Relaxed crystal structures

Pd13Tl3 (Amm2), relaxed in r2SCAN:
{"group": "Amm2", "cell": {"a": 8.242, "b": 7.647, "c": 8.22}, "sites": [["Pd", "2a", 0, 0, 0], ["Pd", "2a", 0, 0, 0.4879], ["Pd", "2b", 0.5, 0, 0.4892], ["Pd", "4c", 0.2475, 0, 0.255], ["Pd", "4d", 0, 0.244, 0.2451], ["Pd", "4e", 0.5, 0.2331, 0.7585], ["Pd", "8f", 0.2485, 0.2441, 0.9948], ["Tl", "2b", 0.5, 0, 0.0328], ["Tl", "4c", 0.2381, 0, 0.7337]]}

Pd7Tl (P4/mmm), relaxed in r2SCAN:
{"group": "P4/mmm", "cell": {"a": 4.002, "c": 7.842}, "sites": [["Tl", "1a", 0, 0, 0], ["Pd", "1c", 0.5, 0.5, 0], ["Pd", "4i", 0, 0.5, 0.2561], ["Pd", "1b", 0, 0, 0.5], ["Pd", "1d", 0.5, 0.5, 0.5]]}

Pd13Tl2 (Fmmm), relaxed in r2SCAN:
{"group": "Fmmm", "cell": {"a": 12.326, "b": 4.082, "c": 18.933}, "sites": [["Pd", "4a", 0, 0, 0], ["Tl", "8g", 0.3466, 0, 0], ["Pd", "8i", 0, 0, 0.3926], ["Pd", "16n", 0.168, 0, 0.1029], ["Pd", "8i", 0, 0, 0.2025], ["Pd", "16n", 0.3324, 0, 0.202]]}

Pd17Tl7 (P4/mmm), relaxed in r2SCAN:
{"group": "P4/mmm", "cell": {"a": 5.915, "c": 11.598}, "sites": [["Pd", "1a", 0, 0, 0], ["Tl", "1c", 0.5, 0.5, 0], ["Tl", "2f", 0, 0.5, 0], ["Pd", "8r", 0.2489, 0.2489, 0.1676], ["Tl", "2g", 0, 0, 0.3347], ["Tl", "2h", 0.5, 0.5, 0.3358], ["Pd", "4i", 0, 0.5, 0.3341], ["Pd", "4k", 0.2498, 0.2498, 0.5]]}

Pd5Tl (Pmm2), relaxed in r2SCAN:
{"group": "Pmm2", "cell": {"a": 11.824, "b": 4.045, "c": 8.045}, "sites": [["Tl", "1a", 0, 0, 0.985], ["Tl", "2e", 0.3337, 0, 0.015], ["Pd", "2f", 0.1645, 0.5, 0.0123], ["Pd", "1d", 0.5, 0.5, 0.0155], ["Tl", "1b", 0, 0.5, 0.2904], ["Pd", "2f", 0.3331, 0.5, 0.2676], ["Pd", "2e", 0.165, 0, 0.2678], ["Pd", "1c", 0.5, 0, 0.2674], ["Pd", "1a", 0, 0, 0.5264], ["Pd", "2e", 0.3364, 0, 0.5108], ["Pd", "2f", 0.1744, 0.5, 0.518], ["Pd", "1d", 0.5, 0.5, 0.5095], ["Pd", "1b", 0, 0.5, 0.7508], ["Pd", "2f", 0.3382, 0.5, 0.7578], ["Pd", "2e", 0.1745, 0, 0.756], ["Pd", "1c", 0.5, 0, 0.7583]]}

Pd29Tl7 (Pmm2), relaxed in r2SCAN:
{"group": "Pmm2", "cell": {"a": 12.291, "b": 4.039, "c": 11.747}, "sites": [["Tl", "2e", 0.1746, 0, 0.992], ["Tl", "1c", 0.5, 0, 0.0009], ["Pd", "1b", 0, 0.5, -0.0004], ["Pd", "2f", 0.3354, 0.5, -0.0036], ["Tl", "1a", 0, 0, 0.184], ["Pd", "2e", 0.3339, 0, 0.1674], ["Pd", "2f", 0.1695, 0.5, 0.1663], ["Pd", "1d", 0.5, 0.5, 0.1682], ["Pd", "2e", 0.1725, 0, 0.3353], ["Pd", "1c", 0.5, 0, 0.3297], ["Pd", "1b", 0, 0.5, 0.3383], ["Pd", "2f", 0.334, 0.5, 0.3287], ["Pd", "1a", 0, 0, 0.4948], ["Pd", "2e", 0.336, 0, 0.4918], ["Pd", "2f", 0.1693, 0.5, 0.4938], ["Pd", "1d", 0.5, 0.5, 0.4901], ["Tl", "1b", 0, 0.5, 0.6595], ["Tl", "2f", 0.3344, 0.5, 0.6581], ["Pd", "2e", 0.1675, 0, 0.6609], ["Pd", "1c", 0.5, 0, 0.6597], ["Pd", "1a", 0, 0, 0.8306], ["Pd", "2e", 0.3366, 0, 0.8261], ["Pd", "2f", 0.1667, 0.5, 0.8277], ["Pd", "1d", 0.5, 0.5, 0.8289]]}

Pd19Tl5 (Pmm2), relaxed in r2SCAN:
{"group": "Pmm2", "cell": {"a": 11.935, "b": 4.095, "c": 8.004}, "sites": [["Tl", "1a", 0, 0, 0.985], ["Tl", "2e", 0.3323, 0, 0.0142], ["Pd", "2f", 0.1612, 0.5, 0.0127], ["Pd", "1d", 0.5, 0.5, 0.0157], ["Tl", "1b", 0, 0.5, 0.2911], ["Pd", "2f", 0.3286, 0.5, 0.2638], ["Pd", "2e", 0.1631, 0, 0.2667], ["Pd", "1c", 0.5, 0, 0.2642], ["Pd", "1a", 0, 0, 0.5267], ["Pd", "2e", 0.3307, 0, 0.5107], ["Pd", "2f", 0.1721, 0.5, 0.5183], ["Tl", "1d", 0.5, 0.5, 0.5112], ["Pd", "1b", 0, 0.5, 0.7514], ["Pd", "2f", 0.3333, 0.5, 0.7619], ["Pd", "2e", 0.1723, 0, 0.7571], ["Pd", "1c", 0.5, 0, 0.7623]]}

Pd3Tl (Pmm2), relaxed in r2SCAN:
{"group": "Pmm2", "cell": {"a": 7.704, "b": 4.132, "c": 8.356}, "sites": [["Tl", "1a", 0, 0, 0.985], ["Tl", "1c", 0.5, 0, 0.0145], ["Pd", "2f", 0.2431, 0.5, 0.0152], ["Tl", "1b", 0, 0.5, 0.29], ["Pd", "1d", 0.5, 0.5, 0.2599], ["Pd", "2e", 0.2427, 0, 0.2619], ["Pd", "1a", 0, 0, 0.5266], ["Tl", "1c", 0.5, 0, 0.5066], ["Pd", "2f", 0.2557, 0.5, 0.5192], ["Pd", "1b", 0, 0.5, 0.7535], ["Pd", "1d", 0.5, 0.5, 0.7691], ["Pd", "2e", 0.2565, 0, 0.7581]]}

Pd13Tl3 (Pmm2), relaxed in r2SCAN:
{"group": "Pmm2", "cell": {"a": 15.823, "b": 4.067, "c": 8.034}, "sites": [["Tl", "1a", 0, 0, 0.985], ["Tl", "2e", 0.2487, 0, 0.0156], ["Tl", "1c", 0.5, 0, 0.0137], ["Pd", "2f", 0.1219, 0.5, 0.0136], ["Pd", "2f", 0.3738, 0.5, 0.015], ["Tl", "1b", 0, 0.5, 0.291], ["Pd", "2e", 0.1234, 0, 0.2693], ["Pd", "2f", 0.2485, 0.5, 0.2678], ["Pd", "2e", 0.3731, 0, 0.2662], ["Pd", "1d", 0.5, 0.5, 0.265], ["Pd", "1a", 0, 0, 0.5261], ["Pd", "2f", 0.1302, 0.5, 0.5185], ["Pd", "2e", 0.2515, 0, 0.512], ["Pd", "2f", 0.3727, 0.5, 0.5124], ["Tl", "1c", 0.5, 0, 0.5136], ["Pd", "1b", 0, 0.5, 0.7506], ["Pd", "2e", 0.1298, 0, 0.7557], ["Pd", "2f", 0.2514, 0.5, 0.7598], ["Pd", "2e", 0.3732, 0, 0.7614], ["Pd", "1d", 0.5, 0.5, 0.7625]]}

PdTl2 (I4/mcm), relaxed in PBEsol:
{"group": "I4/mcm", "cell": {"a": 6.735, "c": 5.735}, "sites": [["Pd", "4a", 0, 0, 0.25], ["Tl", "8h", 0.1659, 0.6659, 0]]}

Pd19Tl5 (Pmmm), relaxed in r2SCAN:
{"group": "Pmmm", "cell": {"a": 12.371, "b": 4.099, "c": 7.693}, "sites": [["Tl", "1a", 0, 0, 0], ["Tl", "2i", 0.3345, 0, 0], ["Pd", "2k", 0.169, 0.5, 0], ["Pd", "1f", 0.5, 0.5, 0], ["Tl", "2l", 0.1698, 0.5, 0.5], ["Pd", "1h", 0.5, 0.5, 0.5], ["Pd", "1c", 0, 0, 0.5], ["Pd", "2j", 0.3403, 0, 0.5], ["Pd", "2r", 0, 0.5, 0.2501], ["Pd", "4x", 0.3368, 0.5, 0.2534], ["Pd", "4w", 0.168, 0, 0.2516], ["Pd", "2s", 0.5, 0, 0.2522]]}

Pd19Tl5 (P4/mmm), relaxed in r2SCAN:
{"group": "P4/mmm", "cell": {"a": 4.108, "c": 23.129}, "sites": [["Tl", "1a", 0, 0, 0], ["Pd", "1c", 0.5, 0.5, 0], ["Pd", "4i", 0, 0.5, 0.0836], ["Tl", "2h", 0.5, 0.5, 0.1683], ["Pd", "2g", 0, 0, 0.1676], ["Pd", "4i", 0, 0.5, 0.2526], ["Tl", "2h", 0.5, 0.5, 0.338], ["Pd", "2g", 0, 0, 0.3374], ["Pd", "4i", 0, 0.5, 0.421], ["Pd", "1b", 0, 0, 0.5], ["Pd", "1d", 0.5, 0.5, 0.5]]}
